Relaxed structures from a DFT study of the L12 Al3Sc(111) / Si-terminated fluorite CoSi2(111) junction

They can include metastable forms and reference structures, such as a clean host or a free molecule. Learned potentials proposed many of the starting structures, and made any amorphous part.

The stack (45 Al, 28 Co, 15 Sc and 56 Si atoms), relaxed in r2SCAN under constraints:
144
Lattice="9.9773 0 0 -4.9886 8.6406 0 0 0 36" pbc="T T F"
Al 1.663 0 6.5
Sc 6.652 0 6.5
Al -0.831 1.44 6.5
Al 4.157 1.44 6.5
Sc 1.663 2.88 6.5
Al 6.652 2.88 6.5
Al -0.831 4.32 6.5
Al 4.157 4.32 6.5
Sc -3.326 5.76 6.5
Al 1.663 5.76 6.5
Al -0.831 7.2 6.5
Al 4.157 7.2 6.5
Sc 3.326 0 8.863
Al 8.314 0 8.863
Al 0.831 1.44 8.863
Al 5.82 1.44 8.863
Sc -1.663 2.88 8.863
Al 3.326 2.88 8.863
Al 0.831 4.32 8.863
Al 5.82 4.32 8.863
Al -1.663 5.76 8.863
Sc 3.326 5.76 8.863
Al -4.157 7.2 8.863
Al 0.831 7.2 8.863
Al 4.989 0.001 11.219
Al 2.495 1.439 11.219
Al -0.008 2.875 11.249
Al -2.483 4.315 11.25
Al 2.506 4.33 11.235
Al 4.978 5.764 11.234
Al -2.492 7.2 11.218
Al 2.499 7.187 11.235
Sc 9.963 0 11.26
Al 7.485 1.452 11.251
Sc 4.997 2.894 11.261
Sc 0.009 5.747 11.261
Al 1.642 0.005 13.552
Al 4.175 1.457 13.552
Sc 1.69 2.871 13.61
Al 4.172 4.333 13.637
Al 1.67 5.743 13.636
Sc -3.328 5.786 13.61
Al -0.823 7.178 13.552
Al 4.141 7.203 13.636
Sc 1.645 8.623 13.611
Al 9.118 1.461 13.66
Al 6.686 2.895 13.66
Al -0.833 4.285 13.66
Sc -1.661 8.639 15.773
Al 5.812 1.399 15.894
Al 0.876 1.451 15.894
Al -1.694 5.79 15.895
Al 3.482 2.838 15.982
Sc 3.328 5.761 16.003
Al 0.72 7.085 15.983
Al -4.197 7.355 15.982
Al 0.883 4.245 16.132
Al 5.863 4.398 16.131
Al 3.24 8.636 16.132
Sc -1.66 2.88 16.255
Si -0.252 1.211 18.089
Si 6.169 2.496 18.089
Si 2.621 3.837 18.084
Si -0.917 4.934 18.089
Si 5.348 6.108 18.084
Si 2.018 7.334 18.084
Si 3.329 0 18.304
Co 7.607 0.84 18.578
Co 4.021 2.06 18.56
Co 0.463 3.285 18.578
Co 6.906 4.516 18.578
Co -0.222 7.012 18.561
Co -3.79 8.21 18.56
Co 3.329 5.76 18.913
Si 5.505 0.411 19.446
Si 1.885 1.68 19.446
Si -1.66 2.881 19.45
Si -2.393 6.551 19.446
Si 4.758 4.09 19.494
Si 1.167 5.36 19.494
Si 4.061 7.834 19.494
Si 7.612 0.824 20.96
Si 4.044 2.054 20.95
Si 0.476 3.297 20.961
Si 6.891 4.52 20.961
Si -0.236 6.996 20.951
Si -3.795 8.231 20.951
Si 3.331 5.761 21.126
Co 5.472 0.409 21.704
Co 1.907 1.649 21.704
Co -1.657 2.88 21.709
Co 4.774 4.088 21.745
Co 1.163 5.348 21.745
Co -2.374 6.583 21.704
Co 4.058 7.846 21.745
Si 3.333 0.001 22.485
Si -0.22 1.257 22.502
Si 6.197 2.449 22.502
Si 2.616 3.695 22.501
Si -0.967 4.937 22.501
Si 5.48 6.173 22.501
Si 1.902 7.416 22.501
Si 5.472 0.413 24.035
Si 1.909 1.648 24.035
Si -1.654 2.882 24.035
Si 4.76 4.116 24.035
Si 1.196 5.351 24.035
Si -2.367 6.585 24.035
Si 4.047 7.82 24.035
Co 3.334 0.002 24.795
Co -0.229 1.236 24.795
Co 6.185 2.471 24.795
Co 2.622 3.705 24.795
Co -0.942 4.939 24.795
Co 5.472 6.174 24.795
Co 1.909 7.408 24.795
Si 7.61 0.825 25.555
Si 4.047 2.059 25.555
Si 0.484 3.294 25.555
Si 6.898 4.528 25.555
Si 3.334 5.762 25.555
Si -0.229 6.997 25.555
Si -3.792 8.231 25.555
Si 3.334 0.002 27.096
Si -0.229 1.236 27.096
Si 6.185 2.471 27.096
Si 2.622 3.705 27.096
Si -0.942 4.939 27.096
Si 5.472 6.174 27.096
Si 1.909 7.408 27.096
Co 7.61 0.825 27.856
Co 4.047 2.059 27.856
Co 0.484 3.294 27.856
Co 6.898 4.528 27.856
Co 3.334 5.762 27.856
Co -0.229 6.997 27.856
Co -3.792 8.231 27.856
Si 5.472 0.413 28.616
Si 1.909 1.648 28.616
Si -1.654 2.882 28.616
Si 4.76 4.116 28.616
Si 1.196 5.351 28.616
Si -2.367 6.585 28.616
Si 4.047 7.82 28.616

The stack (45 Al, 28 Co, 15 Sc and 56 Si atoms), relaxed in r2SCAN under constraints:
144
Lattice="9.9773 0 0 -4.9886 8.6406 0 0 0 36" pbc="T T F"
Al 1.663 0 6.5
Sc 6.652 0 6.5
Al -0.831 1.44 6.5
Al 4.157 1.44 6.5
Sc 1.663 2.88 6.5
Al 6.652 2.88 6.5
Al -0.831 4.32 6.5
Al 4.157 4.32 6.5
Sc -3.326 5.76 6.5
Al 1.663 5.76 6.5
Al -0.831 7.2 6.5
Al 4.157 7.2 6.5
Sc 3.326 0 8.863
Al 8.314 0 8.863
Al 0.831 1.44 8.863
Al 5.82 1.44 8.863
Sc -1.663 2.88 8.863
Al 3.326 2.88 8.863
Al 0.831 4.32 8.863
Al 5.82 4.32 8.863
Al -1.663 5.76 8.863
Sc 3.326 5.76 8.863
Al -4.157 7.2 8.863
Al 0.831 7.2 8.863
Al 4.983 0.001 11.247
Al 2.499 1.433 11.247
Al 7.486 1.444 11.22
Al 0 2.88 11.219
Al -2.49 4.318 11.219
Al 2.501 4.329 11.239
Al 4.98 5.76 11.238
Al -2.488 7.207 11.246
Al 2.502 7.191 11.239
Sc 4.977 2.876 11.259
Sc 0.005 5.774 11.258
Sc -4.977 8.631 11.258
Al -0.831 1.439 13.537
Al 6.654 2.882 13.536
Al -0.828 4.318 13.536
Sc 1.686 2.895 13.61
Al 4.172 4.322 13.618
Al 1.66 5.75 13.618
Sc 6.633 5.77 13.608
Al 4.153 7.21 13.618
Sc 1.668 8.617 13.61
Al 1.692 0.005 13.688
Al 4.151 1.415 13.688
Al -0.847 7.221 13.688
Sc -1.661 2.881 15.8
Al 0.751 1.398 15.9
Al 5.827 1.533 15.899
Al -1.584 5.709 15.902
Al 8.201 0.068 15.998
Al 0.832 4.188 16
Al 5.937 4.384 15.996
Sc 3.327 5.761 15.972
Al 3.402 2.879 16.13
Al 0.794 7.137 16.129
Al -4.19 7.266 16.129
Sc 3.328 0 16.254
Si 5.476 0.407 18.101
Si 1.904 1.658 18.099
Si 4.651 4.191 18.086
Si 1.307 5.405 18.087
Si -2.381 6.58 18.101
Si 4.03 7.692 18.086
Si -1.658 2.881 18.34
Co 7.622 0.827 18.578
Co 4.019 2.059 18.591
Co 0.469 3.306 18.579
Co 6.888 4.511 18.577
Co -0.223 7.017 18.593
Co -3.785 8.211 18.592
Co 3.33 5.762 18.905
Si 3.33 0.002 19.452
Si -0.212 1.19 19.456
Si 6.13 2.474 19.456
Si 2.592 3.693 19.505
Si -0.917 4.98 19.456
Si 5.491 6.156 19.504
Si 1.907 7.435 19.506
Si 7.603 0.83 20.963
Si 4.031 2.061 20.971
Si 0.475 3.29 20.963
Si 6.898 4.528 20.962
Si -0.228 7.006 20.972
Si -3.794 8.222 20.972
Si 3.328 5.763 21.123
Co 3.328 0.003 21.714
Co -0.236 1.231 21.715
Co 6.173 2.474 21.714
Co -0.943 4.943 21.715
Co 2.6 3.68 21.755
Co 5.496 6.174 21.755
Co 1.888 7.435 21.756
Si 5.451 0.433 22.511
Si 1.891 1.627 22.51
Si -1.663 2.883 22.494
Si 4.755 4.108 22.511
Si 1.18 5.352 22.512
Si -2.351 6.588 22.51
Si 4.044 7.826 22.511
Si 3.325 0.002 24.045
Si -0.238 1.237 24.045
Si 6.176 2.471 24.045
Si 2.613 3.705 24.045
Si -0.951 4.94 24.045
Si 5.463 6.174 24.045
Si 1.9 7.408 24.045
Co 5.463 0.414 24.805
Co 1.9 1.648 24.805
Co -1.663 2.882 24.805
Co 4.751 4.117 24.805
Co 1.187 5.351 24.805
Co -2.376 6.586 24.805
Co 4.038 7.82 24.805
Si 7.601 0.825 25.565
Si 4.038 2.06 25.565
Si 0.475 3.294 25.565
Si 6.889 4.528 25.565
Si 3.325 5.763 25.565
Si -0.238 6.997 25.565
Si -3.801 8.231 25.565
Si 5.463 0.414 27.106
Si 1.9 1.648 27.106
Si -1.663 2.882 27.106
Si 4.751 4.117 27.106
Si 1.187 5.351 27.106
Si -2.376 6.586 27.106
Si 4.038 7.82 27.106
Co 7.601 0.825 27.866
Co 4.038 2.06 27.866
Co 0.475 3.294 27.866
Co 6.889 4.528 27.866
Co 3.325 5.763 27.866
Co -0.238 6.997 27.866
Co -3.801 8.231 27.866
Si 3.325 0.002 28.626
Si -0.238 1.237 28.626
Si 6.176 2.471 28.626
Si 2.613 3.705 28.626
Si -0.951 4.94 28.626
Si 5.463 6.174 28.626
Si 1.9 7.408 28.626

The stack (45 Al, 28 Co, 15 Sc and 56 Si atoms), relaxed in r2SCAN under constraints:
144
Lattice="9.9773 0 0 -4.9886 8.6406 0 0 0 36" pbc="T T F"
Al 1.663 0 6.5
Sc 6.652 0 6.5
Al -0.831 1.44 6.5
Al 4.157 1.44 6.5
Sc 1.663 2.88 6.5
Al 6.652 2.88 6.5
Al -0.831 4.32 6.5
Al 4.157 4.32 6.5
Sc -3.326 5.76 6.5
Al 1.663 5.76 6.5
Al -0.831 7.2 6.5
Al 4.157 7.2 6.5
Sc 3.326 0 8.863
Al 8.314 0 8.863
Al 0.831 1.44 8.863
Al 5.82 1.44 8.863
Sc -1.663 2.88 8.863
Al 3.326 2.88 8.863
Al 0.831 4.32 8.863
Al 5.82 4.32 8.863
Al -1.663 5.76 8.863
Sc 3.326 5.76 8.863
Al -4.157 7.2 8.863
Al 0.831 7.2 8.863
Al 4.985 0 11.248
Al 7.484 1.427 11.219
Al -0.003 2.876 11.247
Sc 4.971 2.877 11.224
Al -2.489 4.324 11.204
Al 2.498 4.332 11.24
Al 4.981 5.766 11.225
Al -2.483 7.22 11.24
Al 2.507 7.193 11.237
Sc 0.017 0.002 11.266
Al 2.49 1.44 11.257
Sc 0.003 5.775 11.27
Al 6.654 2.865 13.444
Sc 1.704 2.902 13.633
Al -0.807 4.292 13.571
Al 4.195 4.317 13.598
Al 1.698 5.735 13.628
Sc -3.321 5.794 13.566
Al 4.179 7.223 13.582
Sc 1.638 8.582 13.633
Al -0.808 1.413 13.66
Al 4.144 1.435 13.665
Al -0.845 7.22 13.687
Al 1.666 0.05 13.806
Al 8.148 2.853 15.623
Al 5.759 1.682 15.828
Al 5.97 4.371 15.839
Al -1.583 5.61 15.911
Sc 3.475 5.839 15.947
Al 7.923 0.1 16.129
Al 3.375 2.923 16.082
Al 0.833 4.199 16.079
Al 0.814 6.987 16.136
Al -3.895 7.205 16.098
Sc 3.505 0.043 16.255
Sc 0.443 1.39 16.46
Si 5.902 0.483 18.035
Si -1.221 3.021 18.006
Si 4.403 7.782 17.97
Si 2.344 1.762 18.127
Si 5.036 4.278 18.06
Si 1.627 5.488 18.095
Si -1.986 6.675 18.108
Co 8.057 0.902 18.532
Co 4.467 2.138 18.541
Co 7.277 4.617 18.528
Co -3.427 8.31 18.525
Co 0.881 3.392 18.626
Co 0.148 7.144 18.631
Co 3.691 5.864 18.821
Si 3.717 0.109 19.435
Si 0.161 1.316 19.431
Si 6.597 2.564 19.377
Si -0.54 5.042 19.418
Si 3.009 3.79 19.478
Si 5.862 6.26 19.455
Si 2.299 7.53 19.482
Si 8.011 0.926 20.915
Si 4.461 2.161 20.922
Si 7.298 4.623 20.905
Si -3.399 8.317 20.914
Si 0.879 3.388 20.958
Si 0.168 7.1 20.963
Si 3.73 5.865 21.058
Co 3.722 0.111 21.686
Co 0.168 1.32 21.684
Co 6.592 2.57 21.664
Co 3.026 3.779 21.722
Co -0.549 5.037 21.687
Co 5.895 6.268 21.713
Co 2.295 7.532 21.73
Si 5.856 0.533 22.471
Si 2.295 1.733 22.472
Si -1.255 2.976 22.462
Si 5.174 4.205 22.469
Si 1.588 5.445 22.471
Si -1.956 6.687 22.47
Si 4.451 7.917 22.475
Si 3.735 0.098 24.009
Si 0.172 1.333 24.009
Si 6.586 2.567 24.009
Si 3.023 3.801 24.009
Si -0.541 5.036 24.009
Si 5.873 6.27 24.009
Si 2.31 7.505 24.009
Co 5.873 0.51 24.769
Co 2.31 1.744 24.769
Co -1.253 2.978 24.769
Co 5.161 4.213 24.769
Co 1.597 5.447 24.769
Co -1.966 6.682 24.769
Co 4.448 7.916 24.769
Si 8.011 0.921 25.529
Si 4.448 2.156 25.529
Si 0.885 3.39 25.529
Si 7.299 4.624 25.529
Si 3.735 5.859 25.529
Si 0.172 7.093 25.529
Si -3.391 8.327 25.529
Si 5.873 0.51 27.07
Si 2.31 1.744 27.07
Si -1.253 2.978 27.07
Si 5.161 4.213 27.07
Si 1.597 5.447 27.07
Si -1.966 6.682 27.07
Si 4.448 7.916 27.07
Co 8.011 0.921 27.83
Co 4.448 2.156 27.83
Co 0.885 3.39 27.83
Co 7.299 4.624 27.83
Co 3.735 5.859 27.83
Co 0.172 7.093 27.83
Co -3.391 8.327 27.83
Si 3.735 0.098 28.59
Si 0.172 1.333 28.59
Si 6.586 2.567 28.59
Si 3.023 3.801 28.59
Si -0.541 5.036 28.59
Si 5.873 6.27 28.59
Si 2.31 7.505 28.59

The stack (42 Al, 28 Co, 14 Sc and 56 Si atoms), relaxed in r2SCAN under constraints:
140
Lattice="9.9773 0 0 -4.9886 8.6406 0 0 0 36" pbc="T T F"
Al 1.663 0 6.5
Sc 6.652 0 6.5
Al -0.831 1.44 6.5
Al 4.157 1.44 6.5
Sc 1.663 2.88 6.5
Al 6.652 2.88 6.5
Al -0.831 4.32 6.5
Al 4.157 4.32 6.5
Sc -3.326 5.76 6.5
Al 1.663 5.76 6.5
Al -0.831 7.2 6.5
Al 4.157 7.2 6.5
Sc 3.326 0 8.863
Al 8.314 0 8.863
Al 0.831 1.44 8.863
Al 5.82 1.44 8.863
Sc -1.663 2.88 8.863
Al 3.326 2.88 8.863
Al 0.831 4.32 8.863
Al 5.82 4.32 8.863
Al -1.663 5.76 8.863
Sc 3.326 5.76 8.863
Al -4.157 7.2 8.863
Al 0.831 7.2 8.863
Al 2.504 1.441 11.236
Al 2.506 4.329 11.202
Al 4.978 5.766 11.201
Al -2.496 7.21 11.237
Al 2.498 7.188 11.202
Al -0.004 8.634 11.237
Sc 0.005 0.018 11.252
Al 7.497 1.446 11.261
Al -0.009 2.89 11.261
Sc 5.002 2.869 11.252
Al 7.483 4.307 11.262
Sc -0.015 5.756 11.254
Al 4.184 4.328 13.54
Al 1.658 5.739 13.542
Al 4.144 7.221 13.541
Al 1.661 0.039 13.641
Al 4.195 1.43 13.642
Sc 1.734 2.893 13.577
Sc 6.611 5.816 13.577
Al -0.856 7.178 13.645
Sc 1.643 8.578 13.577
Al -0.839 1.466 13.747
Al 6.68 2.879 13.749
Al -0.845 4.3 13.753
Sc 3.334 5.766 15.848
Al 3.552 2.826 15.918
Al 0.682 7.053 15.921
Al -4.202 7.417 15.919
Al 7.742 0.525 16.025
Al 0.682 3.566 16.028
Al 6.587 4.57 16.027
Sc 3.334 0.007 16.115
Si 5.557 0.457 17.676
Si 1.84 1.708 17.676
Si -1.65 2.89 17.695
Si -2.372 6.504 17.681
Si 4.712 4.147 17.763
Si 1.245 5.393 17.766
Si 4.058 7.769 17.763
Co 4.034 2.026 18.261
Co -0.251 7.04 18.264
Co -3.744 8.242 18.262
Co 7.656 0.849 18.363
Co 0.453 3.328 18.367
Co 6.896 4.491 18.366
Co 3.339 5.769 18.519
Si 3.339 0.009 19.162
Si -0.201 1.237 19.156
Si 6.173 2.46 19.156
Si 2.62 3.681 19.188
Si -0.943 4.969 19.158
Si 5.507 6.189 19.188
Si 1.892 7.437 19.188
Si 4.049 2.061 20.641
Si -0.229 7.011 20.642
Si -3.781 8.24 20.641
Si 7.62 0.841 20.689
Si 0.478 3.303 20.691
Si 6.906 4.527 20.691
Si 3.338 5.77 20.773
Co 3.337 0.01 21.425
Co -0.213 1.234 21.435
Co 6.174 2.473 21.435
Co -0.936 4.964 21.436
Co 2.623 3.692 21.45
Co 5.494 6.191 21.45
Co 1.896 7.429 21.451
Si 5.461 0.426 22.204
Si 1.913 1.642 22.204
Si -1.653 2.89 22.197
Si 4.766 4.125 22.204
Si 1.197 5.355 22.204
Si -2.355 6.603 22.204
Si 4.046 7.831 22.204
Si 3.335 0.011 23.745
Si -0.228 1.245 23.745
Si 6.186 2.48 23.745
Si 2.623 3.714 23.745
Si -0.941 4.948 23.745
Si 5.473 6.183 23.745
Si 1.91 7.417 23.745
Co 5.473 0.422 24.505
Co 1.91 1.657 24.505
Co -1.653 2.891 24.505
Co 4.761 4.125 24.505
Co 1.197 5.36 24.505
Co -2.366 6.594 24.505
Co 4.048 7.829 24.505
Si 7.611 0.834 25.265
Si 4.048 2.068 25.265
Si 0.485 3.303 25.265
Si 6.899 4.537 25.265
Si 3.335 5.771 25.265
Si -0.228 7.006 25.265
Si -3.791 8.24 25.265
Si 5.473 0.422 26.806
Si 1.91 1.657 26.806
Si -1.653 2.891 26.806
Si 4.761 4.125 26.806
Si 1.197 5.36 26.806
Si -2.366 6.594 26.806
Si 4.048 7.829 26.806
Co 7.611 0.834 27.567
Co 4.048 2.068 27.567
Co 0.485 3.303 27.567
Co 6.899 4.537 27.567
Co 3.335 5.771 27.567
Co -0.228 7.006 27.567
Co -3.791 8.24 27.567
Si 3.335 0.011 28.327
Si -0.228 1.245 28.327
Si 6.186 2.48 28.327
Si 2.623 3.714 28.327
Si -0.941 4.948 28.327
Si 5.473 6.183 28.327
Si 1.91 7.417 28.327

The stack (42 Al, 28 Co, 14 Sc and 56 Si atoms), relaxed in r2SCAN under constraints:
140
Lattice="9.9773 0 0 -4.9886 8.6406 0 0 0 36" pbc="T T F"
Al 1.663 0 6.5
Sc 6.652 0 6.5
Al -0.831 1.44 6.5
Al 4.157 1.44 6.5
Sc 1.663 2.88 6.5
Al 6.652 2.88 6.5
Al -0.831 4.32 6.5
Al 4.157 4.32 6.5
Sc -3.326 5.76 6.5
Al 1.663 5.76 6.5
Al -0.831 7.2 6.5
Al 4.157 7.2 6.5
Sc 3.326 0 8.863
Al 8.314 0 8.863
Al 0.831 1.44 8.863
Al 5.82 1.44 8.863
Sc -1.663 2.88 8.863
Al 3.326 2.88 8.863
Al 0.831 4.32 8.863
Al 5.82 4.32 8.863
Al -1.663 5.76 8.863
Sc 3.326 5.76 8.863
Al -4.157 7.2 8.863
Al 0.831 7.2 8.863
Al 4.976 0.006 11.238
Al 2.508 1.433 11.179
Al -0.03 2.887 11.18
Al 2.509 4.341 11.204
Al 2.487 7.21 11.223
Al 7.493 1.468 11.25
Sc 4.987 2.902 11.273
Al -2.502 4.335 11.26
Sc 0.004 5.755 11.253
Al 4.982 5.765 11.273
Al -2.483 7.213 11.298
Sc -4.975 8.636 11.265
Sc 1.628 2.865 13.424
Sc 6.64 0.013 13.563
Al -0.8 1.422 13.594
Al 4.138 1.418 13.577
Al -0.836 4.32 13.603
Al 1.686 5.77 13.615
Al 4.108 7.193 13.647
Al 1.656 0.05 13.683
Al 6.729 2.904 13.714
Sc 6.589 5.75 13.695
Al -0.843 7.164 13.76
Al 4.114 4.18 13.9
Al 8.312 0.128 15.896
Al 5.743 1.415 15.869
Al 1.793 4.248 15.852
Al -2.638 7.418 15.914
Al 4.539 5.836 16.024
Al 1.036 7.087 15.97
Sc -0.735 2.843 16.132
Sc 2.835 1.606 16.158
Si 0.738 1.004 17.617
Si 3.698 3.675 17.634
Si -0.599 8.422 17.632
Si 7.171 2.347 17.745
Si 0.058 4.896 17.676
Si 6.533 5.941 17.724
Si 2.968 7.213 17.799
Co 5.015 1.902 18.161
Co 1.511 3.166 18.177
Co -2.742 8.078 18.236
Co 8.632 0.692 18.295
Co -2.014 4.349 18.368
Co 4.412 5.614 18.404
Co 0.818 6.87 18.375
Si 6.491 0.299 19.128
Si 2.913 1.512 19.088
Si -0.572 2.725 19.132
Si 5.805 3.933 19.127
Si 2.224 5.178 19.135
Si -1.335 6.438 19.141
Si 5.112 7.685 19.126
Si 8.643 0.672 20.635
Si 5.066 1.905 20.583
Si 1.524 3.15 20.584
Si -2.749 8.077 20.608
Si -2.034 4.373 20.654
Si 4.378 5.615 20.694
Si 0.809 6.852 20.676
Co 6.499 0.284 21.39
Co 2.94 1.503 21.352
Co -0.598 2.725 21.387
Co 5.797 3.942 21.39
Co 2.235 5.192 21.397
Co -1.334 6.439 21.404
Co 5.096 7.685 21.393
Si 0.823 1.091 22.161
Si 7.24 2.322 22.158
Si 3.659 3.545 22.159
Si 0.098 4.787 22.158
Si -3.47 6.016 22.153
Si 2.947 7.268 22.153
Si -0.625 8.506 22.156
Si 6.512 0.267 23.696
Si 2.949 1.501 23.696
Si -0.615 2.735 23.696
Si 5.799 3.97 23.696
Si 2.236 5.204 23.696
Si -1.327 6.438 23.696
Si 5.086 7.673 23.696
Co 0.811 1.089 24.456
Co 7.224 2.324 24.456
Co 3.661 3.558 24.456
Co 0.098 4.793 24.456
Co -3.465 6.027 24.456
Co 2.949 7.261 24.456
Co -0.615 8.496 24.456
Si 8.65 0.678 25.216
Si 5.086 1.912 25.216
Si 1.523 3.147 25.216
Si -2.04 4.381 25.216
Si 4.374 5.615 25.216
Si 0.811 6.85 25.216
Si -2.753 8.084 25.216
Si 0.811 1.089 26.758
Si 7.224 2.324 26.758
Si 3.661 3.558 26.758
Si 0.098 4.793 26.758
Si -3.465 6.027 26.758
Si 2.949 7.261 26.758
Si -0.615 8.496 26.758
Co 8.65 0.678 27.518
Co 5.086 1.912 27.518
Co 1.523 3.147 27.518
Co -2.04 4.381 27.518
Co 4.374 5.615 27.518
Co 0.811 6.85 27.518
Co -2.753 8.084 27.518
Si 6.512 0.267 28.278
Si 2.949 1.501 28.278
Si -0.615 2.735 28.278
Si 5.799 3.97 28.278
Si 2.236 5.204 28.278
Si -1.327 6.438 28.278
Si 5.086 7.673 28.278

The stack (45 Al, 28 Co, 15 Sc and 56 Si atoms), relaxed in r2SCAN under constraints:
144
Lattice="9.9773 0 0 -4.9886 8.6406 0 0 0 36" pbc="T T F"
Al 1.663 0 6.5
Sc 6.652 0 6.5
Al -0.831 1.44 6.5
Al 4.157 1.44 6.5
Sc 1.663 2.88 6.5
Al 6.652 2.88 6.5
Al -0.831 4.32 6.5
Al 4.157 4.32 6.5
Sc -3.326 5.76 6.5
Al 1.663 5.76 6.5
Al -0.831 7.2 6.5
Al 4.157 7.2 6.5
Sc 3.326 0 8.863
Al 8.314 0 8.863
Al 0.831 1.44 8.863
Al 5.82 1.44 8.863
Sc -1.663 2.88 8.863
Al 3.326 2.88 8.863
Al 0.831 4.32 8.863
Al 5.82 4.32 8.863
Al -1.663 5.76 8.863
Sc 3.326 5.76 8.863
Al -4.157 7.2 8.863
Al 0.831 7.2 8.863
Sc 0.012 0.009 11.249
Al 4.976 0.004 11.225
Al 7.499 1.458 11.237
Al -0.017 2.878 11.244
Al 2.501 4.323 11.204
Al 7.472 4.324 11.246
Al 5.002 5.76 11.236
Al 2.501 7.203 11.195
Al 2.501 1.429 11.254
Sc 4.992 2.868 11.269
Sc -0.019 5.768 11.261
Al -2.505 7.205 11.265
Sc 1.704 2.917 13.549
Al 1.683 5.751 13.516
Al 4.176 7.225 13.527
Sc 1.651 8.618 13.535
Al 4.202 4.293 13.592
Al -0.879 7.254 13.647
Al 4.169 1.446 13.679
Al -0.827 1.468 13.721
Al 6.702 2.87 13.689
Al -0.884 4.267 13.66
Sc 6.619 5.791 13.689
Al 1.628 0.079 13.765
Al 0.767 4.467 15.815
Sc 3.353 5.757 15.78
Al 0.913 7.151 15.765
Al 3.372 8.581 15.798
Al 3.145 2.896 15.983
Al -4.196 7.346 16.026
Al 6.104 1.437 16.063
Al -1.622 5.96 16.112
Sc 3.554 0.112 16.225
Al -1.766 3.254 16.179
Al 5.726 4.281 16.176
Sc 0.537 1.627 16.479
Si 8.052 1.193 17.962
Si 4.578 2.387 18.013
Si 1.023 3.636 18.131
Si -2.558 4.76 18.132
Si 0.252 7.296 18.101
Si -3.275 8.489 18.101
Si 3.859 6.059 18.262
Co 4.52 8.143 18.409
Co 2.459 1.928 18.543
Co 5.937 0.747 18.584
Co 1.72 5.679 18.648
Co -1.871 6.85 18.613
Co -1.12 3.127 18.705
Co 5.262 4.415 18.665
Si 3.845 0.295 19.447
Si 0.295 1.502 19.43
Si 2.402 7.764 19.42
Si 6.692 2.759 19.484
Si 3.126 3.972 19.469
Si -0.426 5.226 19.46
Si 5.985 6.483 19.452
Si 2.425 1.938 20.933
Si 4.543 8.117 20.905
Si 5.973 0.717 20.953
Si -1.144 3.173 21
Si 5.265 4.4 20.996
Si 1.707 5.655 20.971
Si -1.853 6.87 20.968
Co 3.841 0.293 21.701
Co 0.292 1.505 21.677
Co 6.693 2.761 21.726
Co 3.12 3.993 21.717
Co -0.428 5.236 21.718
Co 5.966 6.481 21.691
Co 2.427 7.722 21.687
Si 8.133 1.123 22.487
Si 4.55 2.348 22.484
Si 0.987 3.575 22.479
Si -2.575 4.834 22.48
Si 3.834 6.062 22.476
Si 0.291 7.298 22.478
Si -3.277 8.519 22.483
Si 3.843 0.299 24.016
Si 0.28 1.533 24.016
Si 6.694 2.768 24.016
Si 3.13 4.002 24.016
Si -0.433 5.236 24.016
Si 5.981 6.471 24.016
Si 2.418 7.705 24.016
Co 8.119 1.122 24.776
Co 4.556 2.356 24.776
Co 0.992 3.59 24.776
Co -2.571 4.825 24.776
Co 3.843 6.059 24.776
Co 0.28 7.294 24.776
Co -3.284 8.528 24.776
Si 5.981 0.71 25.536
Si 2.418 1.945 25.536
Si -1.146 3.179 25.536
Si 5.268 4.413 25.536
Si 1.705 5.648 25.536
Si -1.858 6.882 25.536
Si 4.556 8.116 25.536
Si 8.119 1.122 27.078
Si 4.556 2.356 27.078
Si 0.992 3.59 27.078
Si -2.571 4.825 27.078
Si 3.843 6.059 27.078
Si 0.28 7.294 27.078
Si -3.284 8.528 27.078
Co 5.981 0.71 27.838
Co 2.418 1.945 27.838
Co -1.146 3.179 27.838
Co 5.268 4.413 27.838
Co 1.705 5.648 27.838
Co -1.858 6.882 27.838
Co 4.556 8.116 27.838
Si 3.843 0.299 28.598
Si 0.28 1.533 28.598
Si 6.694 2.768 28.598
Si 3.13 4.002 28.598
Si -0.433 5.236 28.598
Si 5.981 6.471 28.598
Si 2.418 7.705 28.598

One of the parted halves (45 Al and 15 Sc atoms), relaxed in r2SCAN with the first 24 atoms held:
60
Lattice="9.9773 0 0 -4.9886 8.6406 0 0 0 36" pbc="T T F"
Al 1.663 0 6.5
Sc 6.652 0 6.5
Al -0.831 1.44 6.5
Al 4.157 1.44 6.5
Sc 1.663 2.88 6.5
Al 6.652 2.88 6.5
Al -0.831 4.32 6.5
Al 4.157 4.32 6.5
Sc -3.326 5.76 6.5
Al 1.663 5.76 6.5
Al -0.831 7.2 6.5
Al 4.157 7.2 6.5
Sc 3.326 0 8.863
Al 8.314 0 8.863
Al 0.831 1.44 8.863
Al 5.82 1.44 8.863
Sc -1.663 2.88 8.863
Al 3.326 2.88 8.863
Al 0.831 4.32 8.863
Al 5.82 4.32 8.863
Al -1.663 5.76 8.863
Sc 3.326 5.76 8.863
Al -4.157 7.2 8.863
Al 0.831 7.2 8.863
Sc -0.001 0 11.249
Al 4.983 0 11.236
Al 2.497 1.436 11.235
Al 7.485 1.444 11.235
Al -0.005 2.88 11.236
Sc 4.988 2.88 11.249
Al -2.492 4.316 11.235
Al 2.497 4.324 11.235
Sc -0.001 5.76 11.248
Al 4.983 5.76 11.236
Al -2.492 7.204 11.235
Al 2.497 7.196 11.235
Al 1.638 0 13.637
Sc 6.652 0 13.578
Al -0.82 1.419 13.639
Al 4.169 1.461 13.639
Sc 1.664 2.88 13.578
Al 6.626 2.88 13.637
Al -0.82 4.341 13.639
Al 4.169 4.299 13.639
Sc -3.325 5.76 13.578
Al 1.638 5.76 13.637
Al -0.82 7.18 13.639
Al 4.169 7.221 13.639
Sc 3.322 0 15.929
Sc 8.311 2.88 15.929
Sc 3.322 5.76 15.929
Al 8.34 0 16.09
Al 0.813 1.416 16.088
Al 5.802 1.464 16.088
Al 3.352 2.881 16.09
Al 0.814 4.345 16.088
Al 5.802 4.296 16.087
Al -1.637 5.761 16.091
Al 0.814 7.176 16.087
Al 5.802 7.224 16.087
